Relaxed surfaces of ThSc8N9 (I4/mmm)

Miller indices refer to the conventional cell with roughly a = 9.8 Å, c = 4.6 Å. A slab's termination, or an adsorbate's site, needn't be the most stable one. Unless it was free, the lattice is the bulk crystal's, which may come from another functional.

A (110) slab (18 N, 16 Sc and 2 Th atoms), relaxed in RPBE with the first 12 atoms held:
36
Lattice="4.6623 0 0 2.3312 6.9784 0 0 0 27.2312" pbc="T T F"
Th 0 0 12.443
N 2.331 0 12.443
Sc 2.331 2.403 12.443
N 4.662 2.426 12.443
N 2.331 4.552 12.443
Sc 4.662 4.576 12.443
Sc 2.331 0 14.846
N 2.331 2.346 14.788
Sc 4.662 2.381 14.824
Sc 2.331 4.597 14.824
N 4.662 4.633 14.788
N 0 0 14.869
Sc 0 0 7.883
N 2.331 0 7.886
Sc 2.331 2.34 7.924
N 4.662 2.34 7.895
N 2.331 4.638 7.895
Sc 4.662 4.639 7.924
N 0 0 10.006
Sc 2.331 0 10.018
N 2.331 2.336 10.09
Sc 4.662 2.374 10.067
Sc 2.331 4.604 10.067
N 4.662 4.643 10.09
Sc 2.331 2.312 17.006
Sc 4.662 4.666 17.006
Sc 0 0 17.051
N 2.331 0 17.145
N 4.662 2.334 17.061
N 2.331 4.645 17.061
Sc 4.662 2.432 19.157
Sc 2.331 4.546 19.157
N 0 0 19.348
N 2.331 2.391 19.295
N 4.662 4.587 19.295
Th 2.331 0 19.611

A (110) slab with O added as an adsorbate (36 N, 1 O, 32 Sc and 4 Th atoms), relaxed in RPBE with the first 48 atoms held:
73
Lattice="2.3312 6.9784 0 -9.3246 0 0 0 0 27.2312" pbc="T T F"
N -6.993 0 6.636
Sc -4.662 0 6.633
N -2.331 0 6.636
Sc 0 0 6.633
N -4.662 2.34 6.645
N 0 2.34 6.645
N -6.993 4.638 6.645
N -2.331 4.638 6.645
Sc -6.993 2.34 6.674
Sc -2.331 2.34 6.674
Sc -4.662 4.639 6.674
Sc 0 4.639 6.674
Sc -6.993 0 8.768
N -4.662 0 8.756
Sc -2.331 0 8.768
N 0 0 8.756
N -6.993 2.336 8.84
N -2.331 2.336 8.84
Sc -4.662 2.374 8.817
Sc 0 2.374 8.817
Sc -6.993 4.604 8.817
N -4.662 4.643 8.84
Sc -2.331 4.604 8.817
N 0 4.643 8.84
N -6.993 0 11.193
Th -4.662 0 11.193
N -2.331 0 11.193
Th 0 0 11.193
Sc -6.993 2.403 11.193
N -4.662 2.426 11.193
Sc -2.331 2.403 11.193
N 0 2.426 11.193
N -6.993 4.552 11.193
Sc -4.662 4.576 11.193
N -2.331 4.552 11.193
Sc 0 4.576 11.193
N -6.993 2.346 13.538
N -2.331 2.346 13.538
N -4.662 4.633 13.538
N 0 4.633 13.538
Sc -6.993 0 13.596
N -4.662 0 13.619
Sc -2.331 0 13.596
N 0 0 13.619
Sc -4.662 2.381 13.574
Sc 0 2.381 13.574
Sc -6.993 4.597 13.574
Sc -2.331 4.597 13.574
Sc -6.991 2.303 15.807
N -4.682 2.292 15.803
Sc -2.337 2.299 15.762
N 0.018 2.385 15.765
N -2.319 4.643 15.781
N -6.977 4.654 15.796
Sc -4.708 4.687 15.791
Sc 0.051 4.681 15.79
Sc -6.963 6.962 15.821
N -4.669 6.961 15.792
Sc -2.376 6.96 15.84
N -0.008 6.977 15.849
N -0.044 0.294 17.902
Sc -4.678 2.37 17.921
Sc 0.009 2.426 17.88
N -4.543 4.517 17.914
Sc -2.357 4.553 17.89
N -2.336 2.372 17.998
N 0.005 4.622 18.02
N -6.977 2.345 18.088
N -2.325 6.945 18.126
Sc -6.944 4.497 18.244
Th 0.04 6.97 18.4
Th -4.831 6.841 18.653
O -6.247 5.544 19.795

A (110) slab (36 N, 32 Sc and 4 Th atoms), relaxed in RPBE with the first 48 atoms held:
72
Lattice="2.3312 6.9784 0 -9.3246 0 0 0 0 27.2312" pbc="T T F"
N -6.993 0 6.636
Sc -4.662 0 6.633
N -2.331 0 6.636
Sc 0 0 6.633
N -4.662 2.34 6.645
N 0 2.34 6.645
N -6.993 4.638 6.645
N -2.331 4.638 6.645
Sc -6.993 2.34 6.674
Sc -2.331 2.34 6.674
Sc -4.662 4.639 6.674
Sc 0 4.639 6.674
Sc -6.993 0 8.768
N -4.662 0 8.756
Sc -2.331 0 8.768
N 0 0 8.756
N -6.993 2.336 8.84
N -2.331 2.336 8.84
Sc -4.662 2.374 8.817
Sc 0 2.374 8.817
Sc -6.993 4.604 8.817
N -4.662 4.643 8.84
Sc -2.331 4.604 8.817
N 0 4.643 8.84
N -6.993 0 11.193
Th -4.662 0 11.193
N -2.331 0 11.193
Th 0 0 11.193
Sc -6.993 2.403 11.193
N -4.662 2.426 11.193
Sc -2.331 2.403 11.193
N 0 2.426 11.193
N -6.993 4.552 11.193
Sc -4.662 4.576 11.193
N -2.331 4.552 11.193
Sc 0 4.576 11.193
N -6.993 2.346 13.538
N -2.331 2.346 13.538
N -4.662 4.633 13.538
N 0 4.633 13.538
Sc -6.993 0 13.596
N -4.662 0 13.619
Sc -2.331 0 13.596
N 0 0 13.619
Sc -4.662 2.381 13.574
Sc 0 2.381 13.574
Sc -6.993 4.597 13.574
Sc -2.331 4.597 13.574
Sc 0 0 15.799
Sc -6.994 2.312 15.754
N -4.662 2.334 15.808
Sc -2.332 2.311 15.754
N 0 2.334 15.808
N -6.993 4.645 15.808
N -2.331 4.646 15.808
Sc -4.663 4.666 15.754
Sc 0 4.667 15.754
Sc -2.331 6.977 15.8
N -6.994 0 15.892
N -2.331 0 15.891
Sc -4.663 2.432 17.904
Sc 0 2.433 17.905
Sc -6.993 4.546 17.905
Sc -2.332 4.546 17.905
N -6.992 2.39 18.041
N -2.332 2.39 18.042
N -4.663 4.589 18.042
N 0 4.589 18.042
N 0 0.001 18.094
N -2.332 6.977 18.094
Th -6.994 0.001 18.36
Th -2.331 0.001 18.36
